Relaxed structures: amorphous Sn76Zn13Ge11 oxide

A learned potential made each cell by melting and quenching, and DFT then relaxed it at 0 K.

A cell of the glass, with its volume free (Ge4O64Sn26Zn4), relaxed in r2SCAN+rVV10:
98
Lattice="10.6797 0 0 0 10.6797 0 0 0 10.6797" pbc="T T T"
O 6.821 3.34 0.07
O 1.351 9.089 0.279
Sn 4.871 3.588 0.469
O 3.46 7.5 0.566
O 7.364 0.165 0.718
O 7.958 6.042 0.75
O 1.099 2.299 0.754
O 0.565 6.341 0.774
O 3.454 10.268 1.243
Sn 2.824 1.526 1.292
O 9.628 3.651 1.275
O 3.078 4.471 1.332
Zn 5.488 0.057 1.424
Sn 7.709 7.863 1.405
Sn 7.71 4.2 1.679
O 4.706 1.971 1.768
O 5.89 8.548 1.751
O 10.012 0.975 1.991
O 5.65 4.758 1.977
Zn 2.209 8.573 2.003
O 8.907 9.134 2.334
Sn 8.234 0.468 2.588
Ge 0.662 6.002 2.566
Sn 0.096 2.641 2.712
O 7.449 2.408 2.872
Sn 3.9 5.436 2.885
O 2.275 6.728 2.863
O 0.886 4.408 3.145
O 2.06 1.898 3.203
O 10.077 6.9 3.311
O 6.412 10.567 3.35
O 8.331 4.763 3.521
O 1.262 9.296 3.634
O 7.481 7.428 3.756
Sn 5.744 8.561 3.794
O 4.927 6.77 3.9
Sn 10.016 8.756 4.005
O 4.255 9.979 4.211
O 9.184 10.609 4.331
O 9.646 2.692 4.512
O 3.639 4.406 4.545
Ge 7.649 5.925 4.654
O 4.912 1.943 4.782
Sn 7.532 3.009 4.825
Sn 3.031 2.487 4.99
Ge 5.568 0.353 5.169
O 6.408 4.722 5.177
Sn 2.502 9.644 5.18
O 7.152 1.159 5.645
Zn 4.65 5.779 5.641
O 3.353 7.921 5.61
O 6.498 9.363 5.619
O 1.454 3.375 5.826
O 2.135 0.792 5.867
O 9.423 8.544 5.902
O 0.816 6.783 6.037
O 8.631 5.91 6.073
Sn 8.448 10.283 6.17
Sn 10.254 2.862 6.418
O 9.987 0.827 6.755
O 8.312 3.183 6.78
O 5.683 7.081 6.774
Ge 10.086 6.304 6.914
O 1.434 9.228 6.931
O 4.761 10.612 6.866
Sn 2.328 7.386 7.191
O 3.58 2.694 7.264
O 3.334 5.556 7.33
O 0.047 4.665 7.354
Sn 2.079 3.951 7.727
Sn 0.966 0.291 7.787
Sn 5.773 8.972 7.794
O 7.61 9.956 8.016
O 0.739 2.322 8.27
O 6.724 4.952 8.441
O 3.882 8.063 8.443
Sn 4.366 1.229 8.476
O 6.237 1.803 8.498
Sn 5.205 6.183 8.512
O 9.592 7.057 8.456
Sn 7.577 3.173 8.751
O 2.597 0.135 8.95
O 10.345 9.97 9.034
O 1.563 7.075 9.057
O 6.437 7.599 9.276
O 9.093 4.353 9.387
Zn 8.06 6.169 9.36
O 9.003 1.765 9.516
O 5.058 10.155 9.527
O 1.515 4.362 9.624
Sn 8.482 10.528 9.761
O 4.23 5.13 9.862
Sn 10.668 8.09 9.89
O 3.684 2.291 10.112
Sn 10.509 3.166 10.113
Sn 3.305 9.203 10.105
O 8.773 8.565 10.482
Sn 2.414 5.882 10.6

A cell of the glass, with its volume free (Ge4O65Sn26Zn5), relaxed in r2SCAN+rVV10:
100
Lattice="10.922 0 0 0 10.922 0 0 0 10.922" pbc="T T T"
Zn 5.229 0.915 0.086
Sn 9.147 5.091 0.337
O 4.058 7.214 0.469
O 6.041 2.937 0.599
Sn 4.26 3.748 0.586
O 0.823 7.514 0.554
O 7.748 6.521 0.932
O 4.721 9.907 0.879
O 10.654 10.04 0.941
Sn 0.99 2.477 1.014
Ge 1.479 10.138 1.284
O 8.684 0.886 1.531
O 2.574 3.438 1.661
O 8.575 3.77 1.75
O 1.817 0.819 1.99
O 10.326 5.533 1.978
O 5.83 0.911 2.107
Sn 7.283 2.289 2.084
O 7.66 9.354 2.085
O 4.592 4.876 2.349
O 2.321 6.116 2.353
Sn 4.166 6.859 2.436
Sn 0.575 7.096 2.483
O 1.887 9.002 2.57
Sn 5.81 9.898 2.563
O 5.867 7.8 2.724
O 9.769 8.178 2.739
Sn 9.403 10.231 2.669
O 0.115 2.658 2.835
Sn 7.901 7.31 2.771
Sn 9.68 4.168 3.437
Sn 2.666 4.461 3.474
O 8.048 2.668 3.878
O 0.102 10.69 3.868
Sn 1.329 1.42 3.987
O 8.388 5.701 3.952
O 0.736 5.061 4.129
O 3.653 7.912 4.124
O 2.749 2.736 4.416
O 0.885 7.527 4.468
O 5.535 10.288 4.493
O 8.488 10.437 4.495
O 2.836 0.175 4.648
Sn 1.976 9.226 4.638
O 7.654 7.866 4.819
O 5.627 2.419 5.012
O 3.61 5.306 5.022
O 9.634 3.865 5.401
Sn 4.435 1.039 5.663
O 0.221 1.671 5.665
Ge 0.785 6.068 5.712
Sn 7.431 2.974 5.773
Sn 6.881 9.418 5.789
Sn 9.857 10.898 5.901
Sn 8.317 6.347 6.027
Sn 3.925 7.088 5.996
O 0.614 9.789 6.233
O 3.151 9.061 6.335
O 10.202 6.514 6.427
O 8.627 1.495 6.506
O 1.306 4.449 6.528
O 7.163 4.823 6.509
Ge 10.891 3.257 6.606
Zn 3.331 4.062 6.631
O 5.511 8.161 6.632
O 1.924 6.981 6.785
O 5.736 0.002 6.957
O 8.295 10.023 7.128
O 3.505 2.165 7.152
O 4.264 5.688 7.439
O 7.825 7.411 7.641
O 6.643 2.599 7.715
O 9.698 3.729 7.814
Sn 1.731 8.912 7.798
Zn 4.743 9.516 7.954
Sn 7.426 0.8 8.092
O 0.817 2.326 8.07
O 2.977 10.558 8.363
Zn 7.204 4.262 8.546
O 0.123 9.152 8.822
Sn 2.474 1.491 8.858
O 3.098 7.963 9.103
O 9.091 0.928 9.285
Sn 4.413 6.342 9.3
Sn 10.102 2.621 9.391
O 5.459 8.382 9.53
O 6.329 5.755 9.551
Sn 7.49 7.417 9.577
O 6.517 0.208 9.778
O 9.434 6.557 9.86
O 8.394 3.737 9.991
O 3.536 4.755 10.026
O 0.889 1.353 10.33
O 8.479 9.009 10.319
O 3.684 1.981 10.414
Sn 10.357 8.324 10.415
Ge 3.89 8.813 10.639
O 2.39 9.803 10.777
Zn 8.207 10.876 10.788
O 10.867 3.803 10.861

A cell of the glass, with its volume free (Ge4O66Sn27Zn4), relaxed in r2SCAN+rVV10:
101
Lattice="10.7958 0 0 0 10.7958 0 0 0 10.7958" pbc="T T T"
Sn 7.333 1.448 0.03
O 5.657 0.493 0.126
Sn 2.164 8.789 0.131
O 1.949 6.769 0.264
O 7.883 5.217 0.399
Sn 5.353 9.378 0.392
Sn 4.055 6.176 0.508
Sn 9.658 4.153 0.613
O 0.245 9 0.643
O 8.665 0.142 0.838
O 3.954 2.613 0.825
Zn 2.696 1.159 0.94
O 0.853 1.159 1.347
O 5.473 4.907 1.256
O 5.539 7.402 1.28
Sn 10.325 7.282 1.361
O 8.442 7.863 1.697
O 6.847 2.377 1.814
Ge 5.298 3.232 1.78
Sn 7.129 6.189 1.99
O 3.054 8.562 1.99
O 6.377 9.658 2.14
O 9.667 2.745 2.171
O 9.534 5.512 2.31
O 3.207 5.757 2.439
Sn 8.382 9.794 2.46
Ge 0.629 2.134 2.784
O 0.97 3.976 2.94
O 0.517 7.15 3.088
O 7.218 4.557 3.246
O 10.256 9.716 3.202
O 2.471 2.006 3.332
O 4.771 3.318 3.425
Zn 5.368 8.498 3.396
Sn 8.066 2.778 3.513
Sn 2.457 7.322 3.509
O 8.269 0.769 3.579
Sn 2.934 4.1 3.666
O 6.527 6.957 3.827
Sn 10.606 5.348 4.044
O 0.344 1.495 4.508
O 7.941 9.135 4.503
Zn 5.896 4.985 4.586
O 5.322 10.1 4.555
O 3.728 8.21 4.717
O 9.367 3.739 4.794
O 2.24 10.532 4.824
O 1.67 5.779 4.871
O 4.103 5.258 4.989
Sn 10.553 10.4 5.007
Sn 7.107 0.107 5.081
O 6.692 2.155 5.079
Ge 2.285 1.536 5.233
O 2.326 3.334 5.49
O 9.469 6.249 5.46
Ge 3.809 9.918 5.483
Sn 7.661 7.371 5.562
O 4.023 1.139 5.782
O 6.989 5.497 6.119
O 9.032 0.37 6.233
O 0.573 9.154 6.249
Sn 8.726 4.571 6.581
Sn 3.029 4.966 6.622
Sn 5.528 2.051 6.855
O 6.248 8.15 6.874
O 6.498 0.135 6.953
O 8.769 8.342 6.976
O 1.706 1.237 7.076
O 10.051 3.131 7.314
O 3.799 9.515 7.252
O 7.342 3.011 7.51
O 4.458 3.696 7.552
O 3.334 6.609 7.645
Sn 8.847 1.619 7.847
Sn 10.661 8.491 7.946
O 1.699 4.306 7.976
O 0.573 6.715 8.142
Sn 7.562 9.484 8.149
Sn 4.934 7.537 8.268
Sn 2.888 0.104 8.442
O 8.618 5.392 8.38
O 4.581 1.271 8.504
Sn 0.831 2.566 8.497
O 7.72 0.544 9.046
O 10.432 1.045 8.983
O 1.49 9.507 9.051
O 9.341 9.24 9.235
Sn 7.131 4.643 9.399
O 5.629 5.972 9.385
O 6.213 8.803 9.416
Sn 4.068 3.01 9.545
O 2.359 1.815 9.606
Sn 1.254 5.556 9.573
O 6.02 3.101 10.01
O 8.579 2.931 10.145
O 3.191 4.771 10.115
O 3.964 7.976 10.106
O 0.47 3.731 10.208
Zn 10.206 10.595 10.505
O 10.328 5.995 10.668
O 3.368 10.386 10.719

A cell of the glass, with its volume free (Ge3O65Sn27Zn5), relaxed in r2SCAN+rVV10:
100
Lattice="10.6887 0 0 0 10.6887 0 0 0 10.6887" pbc="T T T"
Sn 2.452 3.407 0.135
O 9.479 7.978 0.064
Sn 0.438 0.568 0.334
O 6.286 6.088 0.418
Sn 2.596 8.863 0.523
O 4.518 9.636 0.539
Sn 5.593 7.907 0.761
O 9.081 2.509 0.915
Sn 5.842 4.191 0.967
O 0.927 9.534 1.341
O 9.238 10.339 1.28
Sn 4.726 0.75 1.522
O 0.674 6.807 1.478
O 3.167 2.152 1.576
O 1.348 4.266 1.592
Sn 7.845 1.118 1.847
O 6.073 2.268 1.798
Sn 10.027 8.39 1.976
O 0.581 1.443 2.121
Sn 10.274 3.258 2.33
O 3.062 7.722 2.264
O 6.436 10.389 2.259
Sn 2.211 5.88 2.49
O 6.822 4.748 2.601
O 4.06 4.975 2.552
O 8.144 7.861 2.732
O 3.326 10.444 2.718
O 5.618 8.017 2.829
Sn 2.251 1.578 3.341
O 9.791 4.985 3.253
O 8.696 2.159 3.423
Zn 8.137 6.005 3.359
Ge 6.967 9.085 3.656
O 10.666 8.57 3.841
Sn 3.93 8.773 3.862
O 8.255 10.314 3.887
O 0.895 3.096 3.953
Sn 5.433 4.837 4.044
O 4.022 1.841 4.147
O 1.667 5.822 4.401
O 1.18 0.499 4.669
O 5.511 9.764 4.728
Sn 10.074 10.239 4.653
O 6.43 3.131 4.753
Sn 0.037 4.554 5.035
O 6.942 5.773 4.987
O 4.433 6.762 4.972
Ge 8.037 2.325 5.122
O 2.71 8.957 5.352
O 4.172 4.156 5.495
O 7.341 8.367 5.593
O 8.995 3.707 5.74
O 9.321 1.083 5.758
Sn 4.957 2.229 5.855
O 9.904 6.193 5.93
O 6.781 1.124 5.996
Sn 2.963 5.669 5.992
Sn 6.152 6.816 6.448
Sn 2.017 10.494 6.373
O 1.473 4.282 6.523
O 0.068 9.646 6.565
Sn 6.456 9.895 6.69
O 3.458 1.16 6.778
Zn 0.251 7.721 6.82
O 2.038 7.031 7.109
Ge 9.154 5.595 7.439
O 5.277 8.32 7.434
O 0.813 1.391 7.509
O 4.374 5.907 7.626
Sn 9.635 0.601 7.68
O 5.518 2.914 7.703
O 7.472 5.981 7.841
O 8.143 9.88 7.94
O 2.865 9.677 8.062
O 5.554 0.199 8.219
Sn 1.023 3.31 8.232
O 9.863 4.162 8.188
O 9.983 6.911 8.365
Sn 3.427 7.719 8.377
O 8.463 2.004 8.477
Zn 4.596 4.269 8.682
Sn 3.62 0.752 8.838
O 2.915 2.763 8.855
Sn 6.554 1.794 9.101
O 1.535 4.898 9.549
O 10.178 10.463 9.451
O 1.627 7.872 9.691
Zn 8.895 3.513 9.895
O 6.864 3.595 10.023
Zn 7.854 6.465 10.032
Sn 8.413 9.622 10.045
Sn 0.236 6.425 10.14
O 6.943 8.317 10.051
O 0.672 2.449 10.183
O 4.801 1.543 10.259
O 3.985 7.435 10.281
O 2.348 0.138 10.361
O 7.327 0.566 10.542
O 4.169 4.397 10.576
O 9.306 5.307 10.601

A cell of the glass, with its volume free (Ge4O65Sn26Zn5), relaxed in r2SCAN+rVV10:
100
Lattice="10.7752 0 0 0 10.7752 0 0 0 10.7752" pbc="T T T"
Sn 4.233 5.638 -0.001
O 0.308 10.487 0.158
Sn 1.449 8.452 0.255
O 3.321 1.192 0.397
O 5.226 9.396 0.546
Sn 7.051 8.485 0.8
O 6.053 1.632 0.936
O 5.6 4.375 0.948
O 9.841 4.936 0.895
Sn 7.574 5.061 0.874
O 2.836 4.5 1.064
O 9.053 1.663 1.402
O 2.671 9.467 1.4
Zn 0.247 3.305 1.536
O 1.419 6.719 1.606
O 8.204 6.862 1.571
O 8.154 9.906 1.722
O 4.128 6.642 1.827
Sn 10.065 10.581 1.918
Sn 10.195 6.842 2.01
O 0.856 1.465 2.081
O 0.054 8.765 2.105
Sn 2.728 0.682 2.185
Ge 2.666 5.702 2.321
Sn 4.276 8.599 2.333
Sn 5.566 2.94 2.397
O 7.529 3.831 2.482
O 6.204 8.285 2.677
O 3.718 2.326 2.993
Sn 8.565 2.36 3.336
O 10.41 3.295 3.409
O 4.096 10.326 3.409
Zn 7.483 9.483 3.635
O 9.531 0.554 3.741
O 6.712 1.617 3.747
O 1.549 10.747 3.79
O 2.57 5.148 3.949
O 10.658 6.265 3.914
O 2.889 7.876 3.945
O 5.294 4.075 4.07
O 8.809 8.298 4.316
Sn 0.437 1.526 4.429
Sn 3.488 3.382 4.789
Sn 2.783 9.672 4.913
Zn 10.166 4.541 5.105
O 5.62 6.705 5.076
O 1.782 2.594 5.243
Sn 1.478 6.772 5.214
O 6.424 10.017 5.242
O 9 2.791 5.302
O 8.275 5.477 5.263
Ge 8.82 7.158 5.583
Sn 6.225 1.231 5.714
Sn 6.293 4.944 5.693
O 1.094 8.741 5.69
O 4.265 1.541 5.872
O 1.071 4.98 6.037
Sn 5.814 8.318 6.124
O 10.417 0.875 6.311
O 2.185 0.12 6.425
O 6.557 3.075 6.443
O 4.042 4.361 6.438
O 4.001 9.067 6.364
O 10.258 6.922 6.585
Ge 9.086 1.981 6.876
O 7.655 7.771 6.868
O 7.771 0.799 7.044
O 2.644 6.795 7.063
Sn 0.554 10.029 7.22
Sn 3.124 1.317 7.729
Sn 2.347 4.845 7.663
O 6.436 5.247 7.722
O 9.644 3.326 7.798
O 9.727 9.191 8.003
O 2.092 2.95 8.053
Zn 5.267 3.662 8.097
O 5.395 7.927 8.119
Sn 3.402 8.285 8.277
O 1.217 0.618 8.623
Sn 10.444 7.302 8.582
Zn 8.144 10.129 8.568
Sn 7.037 6.855 8.688
O 1.378 8.639 8.672
O 4.782 1.895 8.756
O 3.747 10.267 8.79
O 0.717 5.49 8.886
O 3.95 4.924 9.002
O 8.88 6.025 9.05
O 9.263 1.033 9.366
Sn 9.945 4.311 9.505
O 6.802 0.263 9.666
O 7.749 8.481 9.699
Ge 0.192 1.142 9.888
O 3.145 7.423 10.145
O 8.008 3.651 10.196
Sn 4.869 0.393 10.258
O 0.297 2.829 10.399
Sn 7.77 1.681 10.648
O 6.26 6.463 10.575
O 10.513 7.595 10.582
